Relaxed point defects in Bi3W5Rh3O24 (P1)

Each is one defect in a periodic cell, named by the atoms that it adds and removes. Nearby atoms may have rearranged, and its site needn't be the most stable one. Unless it was free, the lattice is the bulk crystal's, which may come from another functional.

Nb in place of one W atom (Bi9NbO72Rh9W14, charge -1), loosely relaxed in r2SCAN:
105
Lattice="-0.0118 5.4246 7.5206 11.086 0.0064 -0.022 0.0207 10.6693 -7.3929" pbc="T T T"
O 1.34 11.583 -5.567
O 9.547 10.988 -5.481
O 8.717 8.766 -4.087
O 3.104 9.929 -3.962
O 5.739 9.272 -3.877
O 0.233 9.463 -3.923
W 3.964 8.362 -3.79
Rh 1.494 5.659 -3.68
W 9.453 10.356 -3.664
Rh 6.972 7.723 -3.642
Rh 1.495 11.031 -3.63
Rh 6.974 13.083 -3.588
O 10.802 6.643 -3.425
O 10.79 11.997 -3.391
O 8.029 6.009 -3.275
O 5.2 6.906 -3.27
O 2.489 7.369 -3.286
O 8.015 11.353 -3.21
O 5.206 12.254 -3.191
O 2.471 12.756 -3.19
Bi 0.497 2.901 -1.961
O 9.832 4.447 -1.894
Bi 6.018 4.977 -1.938
Bi 0.49 8.272 -1.921
Bi 6.005 10.393 -1.909
Bi 0.515 13.657 -1.884
O 7.107 3.001 -1.794
O 4.142 3.64 -1.847
O 9.833 9.797 -1.847
O 1.592 5.194 -1.733
O 7.076 8.368 -1.729
O 4.134 8.949 -1.722
O 1.595 10.573 -1.688
O 7.078 13.725 -1.673
O 4.136 14.33 -1.662
O 7.892 0.718 -0.473
O 2.389 1.914 -0.421
O 7.909 6.102 -0.417
O 7.898 11.454 -0.364
O 10.859 1.304 -0.29
O 5.321 1.395 -0.34
O 5.246 6.803 -0.276
O 2.491 7.306 -0.322
O 2.506 12.661 -0.257
O 10.867 6.701 -0.247
O 10.89 12.043 -0.193
O 5.243 12.179 -0.222
Nb 4.161 2.849 -0.051
W 1.621 0.232 0.042
Rh 9.637 5.087 -0.004
W 4.159 8.227 0.032
Rh 9.64 10.451 0.045
W 7.188 2.321 0.127
W 1.626 5.591 0.091
W 1.634 10.956 0.134
W 4.163 13.62 0.065
Rh 9.63 15.809 0.08
W 7.194 7.689 0.152
W 7.193 13.048 0.207
O 5.831 3.846 0.258
O 0.333 4.161 0.329
O 5.742 9.21 0.324
O 8.679 3.343 0.41
O 0.338 9.529 0.375
O 5.756 14.574 0.38
O 0.328 14.89 0.411
O 3.041 4.631 0.512
O 8.644 8.734 0.459
O 3.047 9.939 0.514
O 8.654 14.082 0.506
O 3.05 15.313 0.558
Bi 10.603 2.348 1.814
O 6.941 1.943 1.857
O 3.917 2.491 1.909
O 1.307 6.305 1.869
O 6.928 7.308 1.88
Bi 10.613 7.721 1.869
O 3.953 7.907 1.899
O 1.328 11.659 1.915
O 6.929 12.679 1.939
Bi 10.626 13.088 1.905
O 9.539 5.683 1.956
O 9.547 11.059 2
O 3.95 13.291 1.955
O 8.694 3.455 3.343
O 8.701 8.831 3.383
O 0.212 4.154 3.509
O 3.086 4.61 3.458
O 0.219 9.521 3.55
O 3.081 9.984 3.459
W 3.945 3.048 3.636
O 5.709 3.95 3.566
O 5.735 9.32 3.562
W 3.957 8.438 3.69
W 9.434 5.042 3.768
Rh 1.479 5.718 3.799
Rh 6.966 7.779 3.819
W 9.441 10.416 3.814
O 10.782 6.694 4.048
O 8.001 6.053 4.205
O 5.197 6.949 4.196
O 2.484 7.426 4.181
Bi 6.018 5.119 5.539
O 9.802 4.499 5.581
O 1.559 5.201 5.734

Nb in place of one W atom (Bi9NbO72Rh9W14, charge +1), loosely relaxed in r2SCAN:
105
Lattice="-0.0118 5.4246 7.5206 11.086 0.0064 -0.022 0.0207 10.6693 -7.3929" pbc="T T T"
O 1.349 11.593 -5.598
O 9.541 10.996 -5.501
O 8.717 8.781 -4.112
O 5.727 9.26 -3.877
O 0.228 9.48 -3.929
O 3.093 9.921 -3.938
Rh 1.498 5.655 -3.683
W 9.434 10.379 -3.691
Rh 1.497 11.044 -3.668
Rh 6.985 7.74 -3.643
W 3.969 8.403 -3.578
Rh 6.972 13.107 -3.603
O 10.805 6.647 -3.439
O 10.787 12.011 -3.426
O 8.021 6.014 -3.277
O 2.523 7.312 -3.292
O 5.192 12.307 -3.323
O 2.572 12.688 -3.331
O 5.237 6.899 -3.234
O 8.012 11.375 -3.218
Bi 0.463 2.874 -1.959
Bi 6.073 5.04 -1.988
Bi 0.469 8.36 -1.954
O 9.802 4.47 -1.896
O 9.821 9.822 -1.861
Bi 6.057 10.389 -1.857
O 7.032 2.955 -1.764
O 4.136 3.605 -1.836
Bi 0.424 13.679 -1.834
O 1.577 5.213 -1.737
O 7.088 8.411 -1.738
O 4.133 8.957 -1.706
O 1.589 10.596 -1.706
O 7.029 13.748 -1.671
O 4.063 14.404 -1.595
O 7.839 0.73 -0.463
O 2.319 1.966 -0.465
O 7.88 6.129 -0.438
O 7.864 11.456 -0.377
O 10.85 1.29 -0.318
O 10.882 6.727 -0.266
O 5.245 6.799 -0.258
O 2.506 7.308 -0.318
O 5.251 1.359 -0.16
O 10.877 12.072 -0.204
O 5.22 12.198 -0.188
O 2.51 12.681 -0.245
W 1.625 0.251 -0.006
Nb 4.002 3.094 0.006
Rh 9.611 5.132 -0.015
Rh 9.63 10.479 0.032
W 7.2 2.379 0.15
W 1.491 5.64 0.069
W 4.136 8.182 0.097
W 1.645 10.969 0.125
Rh 9.605 15.814 0.065
W 7.195 7.728 0.174
W 7.162 13.051 0.217
O 5.774 3.811 0.305
O 0.298 4.169 0.318
O 5.757 9.212 0.292
W 4.136 13.589 0.316
O 8.656 3.422 0.405
O 0.327 9.559 0.359
O 5.711 14.593 0.403
O 0.299 14.912 0.361
O 8.659 8.752 0.459
O 3.041 9.935 0.505
O 8.618 14.097 0.491
O 2.951 4.627 0.584
O 2.994 15.264 0.578
O 4.471 1.508 1.087
Bi 10.622 2.335 1.831
O 6.994 1.975 1.87
O 9.511 5.72 1.948
O 1.281 6.324 1.855
O 6.949 7.336 1.895
Bi 10.606 7.801 1.913
O 3.981 7.91 1.908
O 1.326 11.653 1.908
O 6.924 12.678 1.947
Bi 10.621 13.094 1.903
O 9.536 11.079 1.99
O 3.969 13.233 2.053
O 8.7 3.467 3.333
O 3.146 4.589 3.326
O 8.733 8.832 3.377
O 0.191 4.158 3.482
O 0.214 9.52 3.538
O 3.085 9.97 3.502
O 5.691 3.957 3.566
O 5.745 9.329 3.57
W 9.441 5.05 3.72
W 3.965 8.425 3.741
Rh 1.488 5.691 3.753
Rh 6.976 7.79 3.829
W 9.45 10.439 3.812
O 10.799 6.692 4.039
W 3.963 3.163 4.083
O 2.506 7.383 4.139
O 7.992 6.037 4.236
O 5.217 6.962 4.206
O 9.786 4.482 5.573
Bi 6.158 5.172 5.589
O 1.588 5.198 5.699
